Relaxed structures from a DFT study of F on O's site in amorphous In-Ga-Zn oxide (In:Ga:Zn = 4:2:3)

They can include metastable forms and reference structures, such as a clean host or a free molecule. Learned potentials proposed many of the starting structures, and made any amorphous part.

A periodic cell (FGa16In32O95Zn24, charge +1), relaxed in r2SCAN:
168
Lattice="12.8314 0 0 0 12.8314 0 0 0 12.8314" pbc="T T T"
O 4.775 2.636 0.121
Zn 0.659 1.523 0.196
Zn 7.269 9.42 0.21
O 0.747 12.34 0.234
In 6.714 1.74 0.336
O 2.217 9.451 0.333
O 5.461 10.312 0.328
O 12.365 4.54 0.376
O 6.319 5.293 0.385
O 9.57 12.565 0.46
Zn 4.065 8.966 0.6
O 8.617 2.698 0.668
O 1.997 2.334 1.131
In 1.748 4.388 1.111
Zn 7.95 6.016 1.068
O 1.987 6.51 1.055
In 3.702 1.033 1.229
O 7.627 7.859 1.282
Zn 5.219 4.11 1.446
In 10.327 1.625 1.547
O 11.835 7.181 1.494
O 5.823 0.371 1.551
Zn 11.558 9.19 1.614
In 1.67 10.972 1.622
O 7.744 10.518 1.867
O 9.08 5.047 2.226
O 3.543 11.742 2.194
In 11.335 5.075 2.284
O 4.557 7.964 2.276
In 5.734 11.196 2.289
O 6.511 3.012 2.436
Zn 3.537 6.386 2.369
In 9.357 11.679 2.396
O 11.243 12.718 2.401
O 3.616 4.481 2.466
O 0.467 9.44 2.618
Zn 8.659 8.759 2.667
O 11.12 3.076 2.848
Ga 8.284 3.333 2.777
In 0.821 7.334 2.751
Zn 6.359 7.719 2.88
O 0.583 5.154 2.999
O 10.245 9.739 2.974
O 3.921 1.469 3.346
O 8.884 1.559 3.277
Zn 5.905 1.36 3.488
O 1.133 11.95 3.469
O 5.97 9.579 3.788
Ga 12.319 12.659 3.834
O 7.97 7.316 3.908
Zn 3.53 3.223 4.028
O 10.866 6.229 4.011
O 2.591 7.19 4.027
Ga 9.083 5.88 4.208
O 5.579 12.283 4.192
In 3.363 12.38 4.245
O 1.676 2.806 4.437
In 4.201 8.55 4.364
O 8.637 11.749 4.381
O 8.763 4.053 4.496
Ga 0.716 4.329 4.618
In 0.622 10.095 4.674
O 2.902 10.193 4.824
In 10.555 2.67 4.867
O 0.167 7.913 4.899
O 5.493 6.999 5.034
Zn 9.99 10.191 5.008
O 11.66 11.304 5.005
Ga 8.257 0.626 5.138
O 12.312 1.167 5.106
O 6.909 1.987 5.224
In 6.766 10.847 5.33
O 11.989 4.01 5.547
Ga 1.206 1.591 5.724
Zn 5.099 5.309 5.838
O 2.139 0.049 5.876
O 4.287 3.532 5.865
In 11.3 7.038 5.9
O 9.79 1.108 6.057
Zn 7.749 3.573 6.106
O 1.558 5.134 6.101
O 9.197 6.564 6.13
In 1.76 7.169 6.057
O 8.271 9.434 6.056
In 7.244 7.486 6.183
Zn 11.237 12.668 6.457
Zn 5.573 1.987 6.648
O 11.054 9.029 6.599
O 5.14 10.377 6.566
O 7.348 12.529 6.586
O 6.88 5.195 6.71
Ga 3.275 10.031 6.678
O 3.437 8.163 6.771
O 1.04 10.245 6.761
O 9.496 3.541 7.066
O 4.416 0.669 7.357
O 1.289 2.483 7.364
In 2.871 4.04 7.486
In 12.53 3.986 7.553
Zn 9.463 5.389 7.646
Zn 1.628 12.059 7.613
O 4.333 5.56 7.744
O 11.449 5.847 7.722
Ga 12.574 9.336 7.707
Zn 9.461 9.495 7.66
O 0.616 7.725 7.811
O 10.07 11.539 7.842
O 12.543 12.706 7.957
Ga 8.374 12.218 8.069
O 6.176 7.811 8.174
In 5.267 11.662 8.227
Ga 4.367 7.34 8.254
O 3.177 10.952 8.251
O 6.443 2.703 8.385
In 9.639 2.432 8.733
In 6.306 4.789 8.723
O 11.746 2.503 8.835
O 7.219 11.026 8.806
Ga 3.73 1.288 8.948
O 1.267 4.806 8.866
O 8.393 0.855 9.21
O 8.38 5.176 9.247
Ga 11.483 11.711 9.248
O 2.08 0.496 9.285
Ga 0.309 1.292 9.262
In 0.054 6.473 9.319
O 9.028 8.583 9.281
O 11.812 9.87 9.293
O 3.573 3.061 9.394
O 3.295 7.69 9.694
O 5.16 0.44 9.845
In 6.925 9.179 9.792
Zn 3.224 9.62 9.827
Ga 6.739 1.505 9.891
O 5.07 10.297 10.159
Zn 1.944 3.739 10.37
In 8.954 6.724 10.413
O 5.303 5.213 10.49
O 1.615 10.338 10.505
O 12.564 12.715 10.506
O 11.677 5.331 10.598
O 9.869 2.921 10.749
O 10.235 11.647 10.704
O 0.741 2.354 10.893
In 10.207 9.538 10.943
O 7.129 7.488 11.126
In 1.794 12.241 11.147
O 6.933 2.868 11.187
O 0.684 7.425 11.203
In 11.794 3.368 11.381
Zn 4.506 3.699 11.365
O 8.147 10.084 11.498
O 6.955 0.235 11.639
In 2.654 6.789 11.65
O 10.343 7.606 11.631
In 5.245 11.798 11.634
Zn 8.528 12.01 11.674
Ga 8.537 3.463 11.794
Ga 5.832 6.395 11.806
O 2.679 4.68 11.885
Zn 0.711 9.368 11.868
F 8.961 5.244 12.157
O 3.496 12.769 12.214
O 4.438 7.422 12.335
In 11.974 6.505 12.352
In 11.512 12.232 12.398
O 11.746 10.002 12.617
O 11.615 1.636 12.735

A periodic cell (FGa16In32O95Zn24, charge +1), relaxed in HSE06:
168
Lattice="12.8314 0 0 0 12.8314 0 0 0 12.8314" pbc="T T T"
O 4.789 2.644 0.099
Zn 7.26 9.423 0.217
In 6.716 1.741 0.305
O 5.452 10.327 0.331
O 0.724 12.305 0.282
O 12.367 4.537 0.416
O 6.29 5.346 0.411
O 2.208 9.434 0.372
O 9.595 12.539 0.468
Zn 0.577 1.417 0.577
O 8.618 2.67 0.635
Zn 4.066 8.962 0.598
O 2.014 2.346 1.148
In 1.751 4.396 1.103
Zn 7.953 6.005 1.066
O 1.967 6.501 1.054
In 3.729 1.047 1.226
O 7.644 7.857 1.284
Zn 5.224 4.109 1.433
O 5.827 0.387 1.538
O 11.829 7.166 1.48
In 10.275 1.606 1.57
Zn 11.566 9.178 1.61
In 1.682 10.945 1.649
O 7.739 10.527 1.864
O 9.08 5.03 2.227
O 3.539 11.75 2.199
In 11.329 5.065 2.304
O 4.563 7.956 2.276
In 5.742 11.212 2.282
O 6.515 3.032 2.432
O 3.612 4.49 2.445
Zn 3.512 6.397 2.364
In 9.364 11.655 2.393
O 11.222 12.736 2.443
O 0.463 9.419 2.635
Zn 8.662 8.752 2.672
Ga 8.276 3.341 2.801
In 0.809 7.323 2.751
O 11.1 3.063 2.851
Zn 6.365 7.732 2.876
O 0.571 5.16 3.003
O 10.244 9.736 2.963
O 3.931 1.467 3.336
O 8.841 1.56 3.254
Zn 5.918 1.369 3.474
O 1.115 11.926 3.471
O 5.962 9.595 3.781
O 7.97 7.306 3.909
Ga 12.309 12.638 3.861
Zn 3.528 3.226 4.008
O 10.861 6.218 4.025
O 2.576 7.22 4.017
Ga 9.082 5.88 4.231
O 5.582 12.283 4.176
In 3.382 12.379 4.237
In 4.201 8.553 4.339
O 1.673 2.811 4.405
O 8.635 11.748 4.362
O 8.778 4.053 4.509
Ga 0.734 4.339 4.618
In 0.623 10.081 4.676
O 2.914 10.188 4.821
In 10.582 2.679 4.868
O 0.156 7.902 4.911
O 5.493 7.029 5.048
Zn 9.982 10.2 5.005
O 11.662 11.29 5.023
Ga 8.265 0.627 5.121
O 12.338 1.157 5.115
O 6.909 1.981 5.225
In 6.762 10.854 5.324
O 12.013 4.004 5.548
Ga 1.233 1.599 5.702
O 2.167 0.056 5.855
O 4.288 3.549 5.85
Zn 5.109 5.327 5.852
In 11.297 7.028 5.912
O 9.81 1.115 6.002
Zn 7.75 3.567 6.114
O 1.6 5.157 6.064
O 9.193 6.57 6.138
In 1.755 7.185 6.055
O 8.258 9.436 6.051
In 7.241 7.495 6.188
Zn 11.249 12.682 6.471
Zn 5.552 1.996 6.637
O 11.044 9.011 6.602
O 5.149 10.406 6.57
O 7.378 12.522 6.563
O 6.883 5.203 6.715
Ga 3.301 10.024 6.665
O 1.034 10.228 6.745
O 3.428 8.16 6.775
O 9.465 3.53 7.097
O 1.339 2.511 7.319
O 4.424 0.667 7.379
In 12.553 3.974 7.545
In 2.885 4.057 7.464
Zn 9.463 5.38 7.649
Zn 1.637 12.053 7.594
O 11.455 5.824 7.719
Ga 12.567 9.329 7.693
Zn 9.456 9.499 7.654
O 4.344 5.566 7.757
O 0.597 7.716 7.81
O 10.064 11.551 7.851
O 12.558 12.665 7.969
Ga 8.367 12.226 8.065
O 6.168 7.841 8.17
O 3.173 10.939 8.234
In 5.247 11.669 8.24
Ga 4.367 7.348 8.254
O 6.411 2.719 8.376
In 9.674 2.421 8.744
O 11.742 2.422 8.675
In 6.311 4.791 8.722
O 1.279 4.83 8.81
O 7.199 11.055 8.808
Ga 3.719 1.296 8.953
O 8.384 0.879 9.183
O 8.369 5.213 9.249
O 2.075 0.497 9.288
Ga 0.292 1.277 9.254
In 0.053 6.462 9.313
O 9.001 8.605 9.282
O 11.815 9.862 9.283
Ga 11.485 11.694 9.252
O 3.564 3.068 9.39
O 3.301 7.706 9.694
In 6.912 9.21 9.787
Zn 3.211 9.638 9.83
O 5.155 0.463 9.857
Ga 6.731 1.52 9.859
O 5.066 10.327 10.163
Zn 1.915 3.756 10.325
In 8.889 6.761 10.415
O 5.331 5.2 10.497
O 12.549 12.714 10.521
O 11.8 5.279 10.634
O 1.65 10.398 10.569
O 9.955 2.924 10.746
O 10.236 11.628 10.704
O 0.702 2.379 10.787
In 10.208 9.525 10.936
O 7.086 7.519 11.124
O 6.988 2.843 11.169
O 0.685 7.434 11.2
In 1.773 12.308 11.178
Zn 4.461 3.702 11.337
In 11.85 3.344 11.48
O 8.16 10.063 11.503
In 2.637 6.786 11.636
O 10.371 7.574 11.553
In 5.229 11.812 11.639
O 6.948 0.209 11.652
Zn 8.523 11.986 11.694
Ga 8.59 3.431 11.768
Ga 5.81 6.402 11.808
O 2.647 4.685 11.862
Zn 0.726 9.379 11.875
F 8.938 5.226 12.133
O 3.488 12.782 12.231
In 11.986 6.496 12.345
O 4.405 7.417 12.324
In 11.506 12.213 12.384
O 11.734 9.992 12.608
O 11.635 1.617 12.815

A periodic cell (FGa16In32O95Zn24, charge -1), relaxed in r2SCAN:
168
Lattice="12.8314 0 0 0 12.8314 0 0 0 12.8314" pbc="T T T"
O 4.782 2.635 0.11
Zn 0.653 1.515 0.183
Zn 7.254 9.315 0.172
O 0.723 12.31 0.235
In 6.757 1.715 0.31
O 12.67 4.486 0.296
O 5.416 10.19 0.344
O 9.553 12.557 0.442
F 10.265 5.403 0.614
Zn 8.229 5.911 0.585
O 6.029 5.627 0.68
Zn 4.022 8.867 0.688
O 8.563 2.787 0.765
O 2.07 9.158 0.775
O 2.254 6.419 0.964
O 5.697 0.146 1.131
O 2.013 2.277 1.127
In 1.867 4.343 1.069
O 7.875 7.761 1.133
In 3.704 1.007 1.194
O 12.109 7.264 1.402
In 10.263 1.655 1.492
Zn 5.235 4.039 1.451
Zn 11.399 9.111 1.692
In 1.585 11.009 1.67
O 7.697 10.54 1.784
O 3.501 11.685 2.197
In 11.608 5.142 2.259
Zn 6.5 6.894 2.319
In 1.135 7.64 2.347
O 4.771 7.807 2.252
In 5.706 11.175 2.268
O 6.392 2.773 2.415
O 8.145 5.147 2.397
In 9.345 11.648 2.369
O 11.21 12.754 2.391
O 3.654 4.402 2.543
Zn 3.629 6.294 2.466
O 11.049 3.181 2.734
O 0.277 9.594 2.686
Ga 8.141 3.299 2.768
Zn 8.24 8.862 2.801
O 0.756 5.226 2.979
O 10.059 9.671 2.991
O 8.822 1.526 3.233
O 3.882 1.416 3.324
O 1.125 12.013 3.523
Zn 5.834 1.391 3.671
O 10.693 6.261 3.785
O 6.042 9.691 3.814
Ga 12.276 12.676 3.829
O 7.722 7.321 3.906
O 2.61 7.391 3.888
Ga 8.908 5.871 4.025
Zn 3.547 3.16 4.081
O 5.581 12.341 4.145
In 4.386 8.533 4.25
In 3.321 12.353 4.242
O 8.626 11.763 4.349
O 1.685 2.822 4.468
O 8.87 3.997 4.478
Ga 0.841 4.42 4.61
In 0.574 10.111 4.706
In 10.642 2.754 4.776
O 2.957 10.197 4.839
O 0.13 7.935 4.902
Ga 8.311 0.687 5.049
Zn 9.954 10.174 4.987
O 11.603 11.344 5.001
O 12.316 1.223 5.058
O 5.364 6.94 5.191
O 6.935 2.053 5.266
In 6.778 10.938 5.363
O 12.056 4.152 5.49
Ga 1.184 1.607 5.736
In 11.24 7.011 5.715
O 2.166 0.098 5.915
O 9.834 1.197 5.936
O 4.284 3.446 5.927
Zn 5.098 5.211 5.893
O 1.786 5.222 5.995
O 9.159 6.562 6.005
In 1.769 7.262 5.964
O 8.239 9.448 6.049
Zn 7.901 3.592 6.126
In 7.199 7.497 6.1
Zn 11.184 12.721 6.448
O 10.987 8.989 6.565
O 5.199 10.444 6.639
O 7.422 12.618 6.551
Zn 5.661 1.975 6.747
O 6.905 5.143 6.713
Ga 3.377 10.03 6.666
O 3.441 8.176 6.762
O 0.947 10.294 6.755
O 9.643 3.6 7.155
O 4.472 0.642 7.402
O 1.154 2.508 7.371
In 2.816 4.05 7.485
In 12.333 3.958 7.574
Zn 9.445 5.513 7.596
O 11.439 5.915 7.646
Ga 12.514 9.29 7.649
Zn 1.611 12.036 7.593
Zn 9.405 9.454 7.657
O 4.361 5.505 7.814
O 0.66 7.751 7.802
O 10.062 11.549 7.819
O 12.505 12.756 7.941
Ga 8.395 12.307 8.067
Ga 4.37 7.322 8.193
O 6.172 7.818 8.156
O 3.137 10.883 8.276
In 5.253 11.662 8.355
O 6.487 2.713 8.463
In 6.304 4.801 8.739
O 1.202 4.782 8.814
O 7.262 11.073 8.793
Ga 3.728 1.278 8.961
O 11.662 2.534 8.992
In 9.495 2.715 8.973
O 2.063 0.471 9.241
O 8.437 0.932 9.216
Ga 0.273 1.297 9.248
O 8.407 5.155 9.193
Ga 11.46 11.702 9.21
In 0.04 6.489 9.272
O 9.001 8.509 9.279
O 11.833 9.868 9.265
O 3.54 3.056 9.358
O 3.251 7.643 9.604
In 6.943 9.198 9.764
O 5.135 0.485 9.92
Zn 3.288 9.557 9.87
Ga 6.771 1.499 9.982
O 5.103 10.358 10.193
Zn 1.895 3.718 10.329
O 11.701 5.283 10.537
O 12.577 12.655 10.487
O 5.388 5.21 10.573
In 8.838 6.592 10.599
O 10.245 11.606 10.685
O 0.752 2.299 10.892
In 10.201 9.483 10.897
O 1.829 10.224 10.875
O 9.762 3.092 10.981
O 7.046 7.545 11.135
In 1.771 12.223 11.112
O 0.688 7.392 11.202
O 6.956 2.879 11.261
Zn 4.537 3.663 11.33
In 11.787 3.341 11.391
In 2.666 6.716 11.544
O 8.158 10.057 11.486
O 7.014 0.226 11.563
O 10.367 7.559 11.568
Zn 8.543 11.966 11.643
O 2.745 4.624 11.794
In 5.261 11.826 11.789
Ga 8.409 3.907 11.932
Ga 5.752 6.473 11.87
Zn 0.682 9.266 12.035
O 4.374 7.626 12.11
O 3.433 12.751 12.194
In 11.953 6.412 12.316
In 11.499 12.186 12.396
O 11.61 1.594 12.719
O 11.708 9.965 12.651

A periodic cell (FGa16In32O95Zn24, charge -1), relaxed in HSE06:
168
Lattice="12.8314 0 0 0 12.8314 0 0 0 12.8314" pbc="T T T"
O 4.797 2.644 0.089
Zn 7.25 9.331 0.177
O 0.719 12.294 0.25
Zn 0.641 1.485 0.25
In 6.758 1.721 0.292
O 12.665 4.492 0.322
O 5.409 10.211 0.345
O 9.574 12.539 0.452
F 10.279 5.432 0.622
Zn 8.231 5.904 0.607
O 8.571 2.772 0.743
O 6.048 5.634 0.683
Zn 4.029 8.864 0.683
O 2.07 9.17 0.779
O 2.242 6.414 0.961
O 5.704 0.171 1.149
O 2.033 2.29 1.103
In 1.86 4.348 1.069
O 7.877 7.769 1.132
In 3.723 1.024 1.186
Zn 5.244 4.041 1.439
O 12.121 7.268 1.395
In 10.251 1.646 1.505
Zn 11.418 9.119 1.691
In 1.592 11.006 1.684
O 7.692 10.546 1.796
O 3.496 11.689 2.199
In 11.607 5.146 2.271
Zn 6.5 6.914 2.314
In 1.148 7.655 2.314
O 4.761 7.801 2.26
In 5.706 11.187 2.264
O 6.403 2.782 2.404
O 8.175 5.133 2.407
In 9.342 11.642 2.371
O 11.191 12.761 2.422
O 3.658 4.407 2.524
Zn 3.603 6.297 2.47
O 11.034 3.186 2.73
O 0.293 9.582 2.699
Ga 8.148 3.295 2.77
Zn 8.267 8.851 2.788
O 0.747 5.217 2.977
O 10.065 9.68 2.982
O 8.813 1.528 3.224
O 3.887 1.412 3.312
O 1.115 11.994 3.525
Zn 5.843 1.388 3.648
O 10.7 6.244 3.811
O 6.006 9.709 3.812
Ga 12.272 12.662 3.843
O 7.729 7.311 3.904
O 2.588 7.41 3.881
Ga 8.913 5.861 4.038
Zn 3.543 3.159 4.06
O 5.574 12.339 4.137
In 4.376 8.532 4.239
In 3.33 12.349 4.23
O 8.618 11.767 4.336
O 1.682 2.825 4.436
O 8.875 3.987 4.489
Ga 0.842 4.418 4.608
In 0.575 10.104 4.713
In 10.649 2.751 4.761
O 2.959 10.193 4.843
Ga 8.315 0.685 5.049
O 0.115 7.948 4.955
Zn 9.947 10.185 4.985
O 11.606 11.334 5.012
O 12.332 1.21 5.062
O 5.363 6.971 5.207
O 6.929 2.034 5.268
In 6.767 10.94 5.352
O 12.068 4.114 5.492
Ga 1.205 1.613 5.71
In 11.226 7.012 5.735
O 2.18 0.1 5.893
O 9.849 1.201 5.907
O 4.278 3.464 5.912
Zn 5.106 5.231 5.91
O 1.788 5.234 5.981
O 9.152 6.559 6.016
In 1.757 7.266 5.974
O 8.225 9.449 6.039
Zn 7.892 3.58 6.129
In 7.202 7.501 6.096
O 7.442 12.6 6.537
Zn 11.196 12.727 6.457
O 10.971 8.979 6.577
O 5.201 10.468 6.639
Zn 5.632 1.99 6.742
O 6.9 5.14 6.719
Ga 3.395 10.026 6.659
O 3.419 8.175 6.776
O 0.929 10.291 6.754
O 9.587 3.581 7.192
O 1.213 2.535 7.323
O 4.466 0.642 7.421
In 2.829 4.058 7.471
In 12.385 3.949 7.558
Zn 9.444 5.492 7.61
O 11.447 5.882 7.638
Ga 12.504 9.283 7.644
Zn 1.614 12.037 7.576
Zn 9.391 9.454 7.653
O 4.365 5.506 7.826
O 0.642 7.744 7.82
O 10.058 11.563 7.829
O 12.511 12.738 7.963
O 6.162 7.847 8.146
Ga 8.384 12.296 8.065
Ga 4.374 7.324 8.193
O 3.136 10.882 8.26
In 5.239 11.668 8.358
O 6.436 2.714 8.47
In 6.317 4.794 8.744
O 1.211 4.792 8.787
O 7.24 11.083 8.794
O 11.69 2.498 8.91
Ga 3.72 1.282 8.973
In 9.562 2.647 8.967
O 8.422 0.933 9.199
O 8.377 5.225 9.202
Ga 11.459 11.686 9.214
O 2.057 0.475 9.263
Ga 0.261 1.269 9.284
In 0.034 6.473 9.27
O 8.977 8.539 9.286
O 11.823 9.861 9.26
O 3.521 3.055 9.364
O 3.273 7.649 9.614
In 6.932 9.21 9.76
O 5.13 0.489 9.924
Zn 3.279 9.566 9.859
Ga 6.763 1.502 9.969
O 5.098 10.372 10.193
Zn 1.865 3.719 10.309
O 12.578 12.639 10.507
O 5.409 5.198 10.581
O 11.777 5.26 10.564
In 8.801 6.615 10.625
O 10.251 11.6 10.692
O 0.717 2.308 10.887
In 10.188 9.482 10.886
O 1.837 10.243 10.883
O 9.81 3.1 10.952
O 7.021 7.569 11.143
In 1.775 12.228 11.13
O 6.998 2.856 11.25
O 0.695 7.39 11.202
Zn 4.492 3.67 11.308
In 11.802 3.349 11.458
In 2.662 6.713 11.531
O 10.393 7.549 11.506
O 8.162 10.055 11.489
O 7.003 0.213 11.569
Zn 8.543 11.962 11.66
O 2.715 4.633 11.777
In 5.254 11.831 11.781
Ga 8.436 3.891 11.902
Ga 5.752 6.466 11.873
Zn 0.685 9.268 12.023
O 4.36 7.592 12.13
O 3.436 12.753 12.203
In 11.96 6.421 12.315
In 11.5 12.172 12.396
O 11.708 9.967 12.648
O 11.611 1.585 12.752
